Relaxed structures: amorphous Sb8As6Te86

A learned potential made each cell by melting and quenching, and DFT then relaxed it at 0 K.

A cell of the glass, with its volume free (6 As, 8 Sb and 86 Te atoms), relaxed in r2SCAN+rVV10:
100
Lattice="15.2805 0 0 0 15.2805 0 0 0 15.2805" pbc="T T T"
Te 9.465 13.797 0.154
Sb 0.679 13.905 0.212
Te 7.193 10.33 0.42
Sb 3.29 4.337 0.506
Te 11.963 12.69 0.691
Te 12.83 8.27 0.79
Te 9.96 9.538 0.834
Te 10.44 2.017 0.862
Te 7.357 4.371 1.071
Te 3.937 13.085 1.218
Te 0.702 7.348 1.642
Te 15.089 11.584 1.635
Sb 11.094 6.05 1.93
Te 3.541 6.903 1.913
Sb 2.51 10.729 1.926
Te 5.228 2.886 2.066
Te 1.136 3.431 2.241
Te 13.023 1.205 2.408
As 9.618 14.297 2.723
Te 5.938 9.733 2.845
Te 7.332 0.254 3.115
Te 9.275 3.724 3.124
Te 0.407 0.244 3.206
Te 9.304 7.964 3.201
Te 5.695 12.469 3.345
Te 9.03 11.883 3.819
Te 13.085 5.654 3.895
Te 12.974 9.737 3.911
Te 5.807 6.035 4.23
As 14.659 13.401 4.418
Te 2.271 4.3 4.639
Te 3.88 0.396 4.696
Te 1.438 8.482 4.936
Te 11.544 11.889 4.956
Te 12.007 2.631 5.069
Te 8.395 5.751 5.249
Te 1.623 12.464 5.384
Sb 11.759 7.681 5.548
Te 7.608 14.631 5.777
Sb 1.761 1.786 5.983
As 0.267 6.334 6.072
Te 4.796 8.03 6.081
Te 11.383 0.176 6.391
Te 6.792 2.823 6.463
Sb 15.22 10.356 6.518
As 8.09 9.838 6.566
Te 13.999 14.686 6.728
As 5.511 0.575 6.859
Te 13.935 3.524 7.1
Te 4.832 12.27 7.124
As 4.754 4.373 7.257
Te 13.754 7.758 7.59
Te 10.442 9.717 7.726
Te 7.037 7.755 7.863
Te 2.034 6.346 8.032
Te 7.309 11.792 8.235
Te 3.333 2.396 8.302
Te 11.696 5.271 8.25
Te 3.918 10.053 8.571
Te 10.07 3.141 9.03
Te 1.22 10.304 9.129
Te 13.547 12.166 9.077
Te 10.911 13.136 9.149
Te 1.534 14.813 9.089
Te 7.619 14.848 9.186
Te 0.801 4.263 9.47
Te 9.876 7.433 9.516
Te 5.868 5.042 9.574
Te 13.064 1.465 9.878
Te 7.042 1.875 10.7
Te 13.231 9.892 10.667
Te 3.736 14.342 10.764
Te 14.15 5.793 10.941
Te 0.25 1.079 11.123
Te 11.364 15.004 11.186
Sb 3.735 5.214 11.469
Te 3.685 8.036 11.489
Te 8.556 12.925 11.62
Te 11.011 3.524 11.734
Te 9.012 5.474 11.769
Te 6.476 8.459 11.773
Te 4.008 1.469 12.065
Te 0.56 7.582 12.238
Te 9.784 10.615 12.801
Te 0.241 12.734 12.88
Te 2.86 11.821 13.033
Te 12.503 11.213 13.069
Te 6.212 13.066 13.051
Te 8.32 1.484 13.153
Te 5.716 4.805 13.523
Te 12.366 6.971 13.64
Te 9.515 7.22 14.048
Te 15.055 2.467 14.162
Te 2.35 1.372 14.413
Te 6.346 7.554 14.377
Te 0.555 5.873 14.538
Te 2.837 9.559 14.623
Te 6.515 0.056 14.721
Te 11.93 3.988 14.782
Te 13.37 15.158 15.067

A cell of the glass, with its volume free (6 As, 8 Sb and 86 Te atoms), relaxed in r2SCAN+rVV10:
100
Lattice="15.2735 0 0 0 15.2735 0 0 0 15.2735" pbc="T T T"
Te 0.885 1.037 0.015
Te 0.538 5.139 0.256
Sb 7.604 6.951 0.68
Te 11.431 5.197 1.024
Te 11.437 12.694 1.29
Te 3.467 7.688 1.601
Te 0.514 11.082 1.97
Te 10.035 7.972 2.118
Te 14.388 8.622 2.074
Te 5.148 14.271 2.143
Te 10.827 1.243 2.191
Te 5.37 3.538 2.244
Sb 1.596 14.524 2.176
Te 7.937 4.581 2.271
Sb 8.397 15.034 2.36
Sb 5.53 11.371 2.583
Te 14.221 15.208 2.697
Te 6.169 8.302 2.895
Te 13.193 5.371 3.334
Te 9.047 12.379 3.36
Sb 13.446 12.587 3.633
Te 2.935 10.662 3.76
Te 2.939 0.958 3.931
Te 4.146 5.151 4.292
Te 12.734 9.521 4.309
Te 8.569 8.589 4.403
As 1.171 7.85 4.542
Te 1.226 3.084 4.651
Te 7.547 0.977 4.804
Te 10.981 5.505 5.037
Te 11.49 13.982 5.305
Te 5.59 14.224 5.259
Te 10.246 2.882 5.47
Te 14.089 1.923 5.706
Te 15.217 5.813 5.712
Te 7.453 12.239 5.802
Te 4.949 9.68 5.873
Te 14.969 9.609 5.97
Te 15.24 12.902 6.09
Te 7.611 5.975 6.164
Te 3.16 7.512 6.267
Te 3.96 3.538 6.524
As 13.476 14.66 6.86
Te 10.976 11.026 6.97
As 10.817 8.38 7.248
Te 6.5 4.011 7.816
As 2.203 10.684 7.949
Te 8.266 8.034 8.053
Te 10.253 3.092 8.299
Te 7.46 15.224 8.448
Te 10.21 0.294 8.532
Te 14.612 2.122 8.542
Te 1.723 14.967 8.461
Te 3.614 12.886 8.557
Sb 13.46 4.859 8.73
Te 0.659 6.306 9.214
Te 12.465 7.962 9.245
Te 3.423 8.905 9.444
Te 7.18 11.202 9.383
Te 10.599 12.358 9.464
Te 0.102 10.818 9.579
Te 2.947 3.837 10.042
Te 13.23 13.365 10.201
Te 4.351 1.292 10.358
Te 5.13 5.556 10.623
Te 8.661 6.351 10.579
Te 6.931 13.631 10.774
Te 6.972 1.978 10.915
Sb 10.305 8.685 11.082
As 12.315 0.563 11.34
Te 6.097 9.528 11.395
Te 0.862 14.444 11.377
Te 10.776 2.998 11.572
Te 13.058 4.53 11.575
Sb 1.748 9.8 11.634
Te 14.688 1.679 11.739
Te 15.202 7.29 11.711
Te 3.336 12.457 11.716
Te 9.415 14.031 12.236
Te 12.01 11.203 12.726
Te 4.25 7.209 12.777
Te 1.574 4.359 12.96
Te 6.482 3.467 13.283
Te 8.226 9.762 13.31
Te 9.233 5.431 13.357
Te 11.303 7.32 13.376
Te 14.629 10.785 13.497
Te 11.871 14.867 13.832
Te 3.062 2.198 13.996
Te 7.31 12.394 13.991
Te 0 13.557 14.122
Te 2.769 12.308 14.527
Te 5.21 14.801 14.592
As 10.745 1.796 14.885
Te 7.301 1.401 15.016
Te 12.95 3.274 14.985
Te 1.123 7.778 15.133
Te 5.2 10.699 15.112
Te 11.05 10.261 15.231
Te 4.687 5.693 15.269

A cell of the glass, with its volume free (6 As, 8 Sb and 86 Te atoms), relaxed in r2SCAN+rVV10:
100
Lattice="15.3532 0 0 0 15.3532 0 0 0 15.3532" pbc="T T T"
Te 14.2 8.898 0.034
Te 7.871 4.368 0.133
Te 11.572 7.877 0.323
Te 3.85 0.07 0.97
Te 13.056 2.371 0.995
Te 0.344 6.536 1.044
Sb 10.236 1.888 1.147
Te 8.793 6.688 1.431
Te 6.3 9.363 1.422
Te 1.063 1.967 1.507
Te 7.704 13.38 1.545
Te 2.322 9.121 1.667
Te 10.797 14.495 1.91
Te 4.209 11.176 2.025
Te 2.14 4.398 2.34
Sb 4.819 2.527 2.362
Te 13.579 15.027 2.435
Te 7.302 1.048 2.754
Te 14.353 12.136 2.765
Te 1.55 13.26 2.846
Te 4.341 6.9 3.004
Te 11.123 10.956 3.089
Sb 12.304 5.498 3.242
Te 14.606 7.756 3.45
Te 10.15 3.433 3.536
Te 6.197 4.964 3.915
Te 9.598 8.844 3.984
Te 6.763 11.66 4.594
Te 3.367 1.613 4.693
Te 14.193 3.94 4.668
Te 4.892 14.655 5.269
Te 10.976 6.863 5.397
Te 3.064 8.475 5.389
Te 0.848 6.736 5.481
Sb 12.101 12.294 5.451
Te 2.213 12.701 5.454
Te 7.144 1.056 5.554
Sb 12.162 2.157 5.574
Te 8.579 13.259 6.034
Te 4.633 4.055 6.164
Te 14.047 10.423 6.366
Te 0.664 15.008 6.417
Te 7.276 7.685 6.56
Te 6.081 10.197 6.878
Te 10.198 11.28 7.246
Te 8.589 4.074 7.27
Te 11.326 4.151 7.453
Te 10.084 0.427 7.631
Te 14.139 1.769 7.805
Te 5.094 6.418 7.821
Te 1.995 9.373 7.999
Te 2.293 3.354 8.183
Te 12.579 8.945 8.175
Te 4.751 13.049 8.301
Te 1.861 6.144 8.501
Te 12.511 15.034 8.733
Te 6.41 1.062 8.798
Te 0.443 13.626 8.819
As 7.149 13.915 9.119
As 8.76 2.26 9.223
As 4.258 8.959 9.186
Te 8.206 10.206 9.883
Sb 13.136 10.772 10.286
Te 13.183 5.452 10.428
Te 10.653 6.6 10.464
As 0.46 0.353 10.555
Te 4.625 11.295 10.594
Te 3.175 3.147 10.816
Te 10.506 13.348 10.937
Te 3.068 0.375 11.127
Te 3.264 7.206 11.098
Te 7.449 7.85 11.149
Te 7.093 4.346 11.169
Te 0.08 9.388 11.277
Te 2.114 12.398 11.646
Te 6.715 13.678 11.79
As 8.68 11.77 11.975
Te 14.71 13.862 12.126
Te 8.877 0.777 12.268
Te 11.024 2.703 12.338
Te 11.398 9.748 12.318
Te 14.163 7.172 12.472
Sb 9.588 5.154 12.793
Te 15.033 2.656 12.917
Te 6.69 2.373 13.037
Te 4.626 8.719 13.147
Te 1.482 5.919 13.394
Te 10.816 13.756 13.692
Te 8.504 7.906 13.864
As 13.282 0.996 14.036
Te 3.904 4.438 14.105
Te 12.592 11.549 14.091
Te 1.93 1.58 14.199
Sb 2.009 9.306 14.215
Te 2.91 12.015 14.314
Te 11.965 5.38 14.54
Te 5.81 6.403 14.672
Te 6.198 14.76 15.007
Te 14.686 14.345 15.082
Te 8.008 11.019 15.315

A cell of the glass, with its volume free (6 As, 8 Sb and 86 Te atoms), relaxed in r2SCAN+rVV10:
100
Lattice="15.2993 0 0 0 15.2993 0 0 0 15.2993" pbc="T T T"
Te 6.114 9.309 0.05
Te 11.485 8.285 0.327
Sb 4.474 2.267 0.598
Te 2.599 10.025 0.59
Sb 12.491 0.78 0.732
Te 14.162 13.766 0.738
Te 11.515 3.907 0.833
Te 6.264 11.974 0.827
Te 2.104 0.794 1.339
Te 6.255 0.287 1.503
Te 13.956 10.073 1.852
As 12.36 12.265 1.9
Te 9.598 5.547 2.184
Te 10.178 14.726 2.234
Te 8.122 3.055 2.287
Te 1.367 4.182 2.251
Te 4.389 6.393 2.283
Te 8.718 11.281 2.382
Te 1.168 6.953 2.528
Te 3.007 13.885 2.745
Te 5.743 8.568 3.293
Te 13.397 1.287 3.562
Te 5.873 3.504 3.871
Te 10.629 1.604 3.998
Te 13.795 4.296 4.148
Te 8.355 7.754 4.196
Te 14.096 7.191 4.263
Te 7.774 13.121 4.274
Te 14.859 13.56 4.523
As 1.171 1.445 4.795
Te 2.497 3.711 4.889
Te 11.636 10.383 5.063
Te 0.856 11.162 5.164
Te 11.397 7.548 5.341
Te 5.346 12.213 5.307
Te 3.155 15.121 5.312
Te 11.351 4.285 5.415
Te 6.2 1.415 5.781
Te 2.205 8.129 6.068
Te 12.504 13.63 6.075
Te 4.688 6.719 6.253
Te 7.875 5.887 6.403
Te 8.719 2 6.833
Te 6.114 10.068 6.866
Te 15.081 1.27 7.134
Sb 13.477 11.035 7.123
Te 9.202 13.752 7.245
Sb 9.331 10.87 7.522
Te 2.207 12.013 7.565
Te 3.331 2.776 7.782
Te 14.278 7.931 7.948
Te 0.559 3.647 8.244
Te 9.643 7.193 8.191
Sb 3.166 9.481 8.338
Te 12.888 4.446 8.439
Te 5.933 14.519 8.447
Te 4.188 5.32 8.58
Te 7.483 3.628 8.807
Te 11.602 1.984 9.047
Te 7.17 10.979 9.402
Te 11.516 11.034 9.358
Te 3.465 0.064 9.575
Te 9.839 14.51 9.898
Te 1.045 8.251 9.972
Te 13.782 13.751 10.018
Te 12.415 8.001 10.079
Te 9.779 3.689 10.398
Sb 7.659 7.721 10.366
Te 15.086 11.035 10.443
Te 3.773 12.622 10.42
Sb 7.355 0.431 10.589
Te 0.254 0.477 10.774
Te 13.224 5.386 11.081
Te 1.246 4.11 11.519
Te 7.314 5.283 11.708
Te 4.003 3.786 11.78
Te 3.511 7.759 11.915
Te 9.804 8.662 12.035
Te 1.748 11.949 12.23
Te 8.393 11.39 12.359
Te 5.919 9.739 12.551
As 12.93 13.889 12.576
Te 6.703 13.827 12.727
Te 11.143 0.692 13.128
Te 4.441 1.384 13.13
Te 12.62 11.328 13.188
As 15.187 14.829 13.303
Te 14.978 8.452 13.504
Te 10.252 3.451 13.574
Te 7.525 2.555 13.676
Te 1.124 4.868 14.212
Te 14.611 1.894 14.343
Te 9.345 7.029 14.293
As 2.472 7.258 14.254
Sb 8.302 15.291 14.714
Te 4.94 6.184 14.864
Te 13.582 6.518 14.954
As 0.136 10.596 15.038
Te 3.456 12.52 15.055
Te 10.659 11.924 15.157

A cell of the glass, with its volume free (6 As, 8 Sb and 86 Te atoms), relaxed in r2SCAN+rVV10:
100
Lattice="15.3262 0 0 0 15.3262 0 0 0 15.3262" pbc="T T T"
Te 2.469 13.232 0.065
Te 12.172 2.474 0.219
Sb 2.759 3.163 0.382
Sb 14.765 1.517 0.899
Te 4.017 7.118 0.927
Te 8.391 7.48 0.986
Te 9.465 13.939 1.242
Te 15.247 6.231 1.263
As 10.804 6.408 1.331
Te 7.561 2.59 1.483
Te 13.941 12.114 1.458
Te 4.962 1.366 1.842
Te 12.99 14.719 1.787
Te 7.112 12.799 2.254
As 9.406 0.919 2.514
Te 2.38 5.687 2.631
Te 2.041 0.545 2.818
Te 1.3 9.793 2.752
Sb 1.49 12.892 2.8
Te 12.042 8.262 2.866
Te 13.328 4.884 2.993
Te 10.075 10.171 3.19
Te 7.694 6.012 3.314
Te 15.024 2.712 3.545
Te 3.898 9.741 3.872
Te 4.154 12.53 4.142
Te 10.503 3.878 4.249
Te 7.766 0.287 4.478
Te 11.826 12.573 4.79
Te 6.852 8.099 4.905
Te 14.565 9.995 4.944
Te 3.807 0.415 5.112
Te 11.787 1.554 5.218
Te 4.272 5.623 5.493
Te 0.495 7.199 5.704
Te 13.865 14.217 5.677
Te 9.216 9.382 5.771
As 12.88 6.219 6.125
Te 0.854 12.537 6.085
Te 1.846 4.745 6.522
Te 7.473 12.697 6.511
Te 9.633 0.601 6.604
Te 10.324 5.37 6.629
Te 12.248 10.387 6.721
Te 3.716 9.01 6.854
Te 1.816 15.141 6.964
Te 7.541 3.39 7.2
Te 5.775 14.821 7.254
Te 14.055 4.16 7.35
Te 5.681 5.348 7.904
As 0.157 8.203 8.107
Te 3.794 11.403 8.17
Te 12.839 7.782 8.294
Te 13.828 15.022 8.538
As 6.826 1.437 8.827
Te 10.832 12.457 8.826
Te 6.498 11.586 8.861
Te 11.883 3.785 9.118
Te 8.167 8.854 9.083
Te 4.397 2.351 9.262
As 1.032 6.182 9.265
Te 9.867 6.662 9.714
Te 3.299 7.564 9.702
Te 0.296 1.762 9.829
Te 13.985 12.55 9.892
Te 9.25 14.274 10.291
Te 3.528 15.194 10.339
Te 7.62 5.31 10.72
Sb 10.128 10.302 10.677
Te 9.351 2.753 11.016
Te 1.216 12.495 11.201
Te 11.413 0.706 11.331
Te 13.591 9.289 11.412
Te 13.355 3.182 11.468
Te 14.959 6.746 11.516
Te 5.81 14.114 11.526
Te 1.815 3.501 11.677
Sb 1.189 9.547 11.741
Te 4.124 6.01 12.133
Te 8.606 12.095 12.248
Te 4.078 10.585 12.532
Te 12.358 12.023 12.724
Te 11.285 4.933 12.862
Te 5.911 2.277 13.136
Te 5.838 8.098 13.061
Te 14.586 0.04 13.326
Te 2.845 1.51 13.313
Te 8.063 6.148 13.39
Te 9.104 9.533 13.757
Te 8.593 2.604 13.902
Sb 15.164 12.558 14.046
Te 5.892 14.79 14.244
Te 0.495 4.581 14.347
Sb 11.927 15.207 14.266
Te 12.318 6.908 14.534
Te 0.585 9.515 14.527
Te 5.026 4.703 14.829
Te 11.394 10.689 14.988
Te 6.202 11.911 15.109
Sb 3.27 10.468 15.227

A cell of the glass, with its volume free (6 As, 8 Sb and 86 Te atoms), relaxed in r2SCAN+rVV10:
100
Lattice="15.3158 0 0 0 15.3158 0 0 0 15.3158" pbc="T T T"
Te 6.542 6.384 1.015
Sb 0.205 0.182 1.118
As 5.454 10.889 1.226
Te 13.277 11.694 1.307
Te 1.916 13.203 1.305
Te 2.12 2.214 1.55
Te 13.046 2.418 1.464
Te 6.771 13.205 1.49
Sb 4.299 0.228 1.713
Te 10.175 8.729 1.734
Te 0.253 6.022 1.832
Te 14.495 9.008 1.904
Te 9.317 0.484 2.105
Te 10.624 11.503 2.121
Te 6.001 2.477 2.297
Te 13.076 5.029 2.522
Te 8.8 5.462 2.509
Te 4.199 6.44 2.565
Te 6.81 9.608 3.147
Te 12.218 8.187 3.515
Te 11.298 14.436 3.523
Te 3.006 10.778 3.738
Te 0.467 14.779 4.129
Sb 12.968 1.422 4.16
Te 7.099 12.429 4.344
Sb 4.525 8.513 4.596
Te 4.01 14.979 4.586
Te 10.618 2.988 4.698
Sb 0.556 9.825 4.797
Te 14.021 12.698 4.753
Te 1.629 7.15 4.974
Te 6.738 15.289 4.997
Te 7.934 5.5 5.386
Te 1.933 2.185 5.493
Te 11.128 10.89 5.632
Te 14.896 3.795 5.692
Te 3.709 4.279 5.82
As 12.062 4.678 6.046
Te 10.344 6.745 5.992
Te 7.507 8.405 6.479
Te 13.448 7.649 6.714
Te 4.405 11.053 7.143
Te 7.185 11.258 7.208
Te 9.384 0.644 7.416
Te 10.473 12.978 7.395
Te 1.142 10.409 7.736
Te 1.053 7.387 7.804
Sb 13.479 13.143 7.816
Te 1.213 13.35 7.755
As 6.984 14.908 7.809
Te 12.075 9.642 8.021
Te 12.871 0.577 8.172
Te 5.966 1.983 8.3
As 14.814 3.997 8.389
Te 3.56 0.486 8.467
Te 8.953 3.182 8.58
Te 3.539 4.377 8.607
Te 12.127 4.088 8.667
Te 3.728 7.187 8.909
Te 6.833 6.715 9.139
Te 15.225 1.556 9.252
Te 9.485 7.812 9.251
Te 4.057 10.347 9.893
Te 1.147 13.162 10.543
Te 6.678 10.031 10.68
As 4.148 14.507 10.683
Te 6.813 14.63 10.746
Te 0.492 8.006 10.83
Te 13.732 12.452 10.789
Te 10.567 12.03 10.946
Te 13.056 8.764 11.184
Te 0.212 5.243 11.336
Te 9.958 14.815 11.383
Te 9.227 2.668 11.53
Te 6.759 5.24 11.744
As 12.306 6.287 11.765
Sb 12.79 0.068 11.869
Te 3.945 5.311 12.003
Te 9.792 7.19 12
Te 3.658 1.325 12.169
Te 12.157 2.871 12.38
Te 6.776 12.243 12.426
Te 0.332 0.268 13.347
Te 14.984 2.941 13.422
Te 1.774 10.38 13.471
Te 10.434 11.049 13.546
Te 5.059 7.92 13.658
Te 5.579 0.604 14.018
Te 12.995 10.236 14.091
Te 3.107 12.687 14.144
Te 0.138 6.225 14.216
Te 3.105 3.938 14.424
Te 12.585 6.095 14.397
Te 9.117 2.86 14.609
Te 6.965 9.956 14.579
Te 12.428 14.838 14.644
Te 9.607 14.83 14.777
Sb 6.049 3.346 14.929
Te 9.447 5.626 14.875
Te 2.954 8.613 15.31
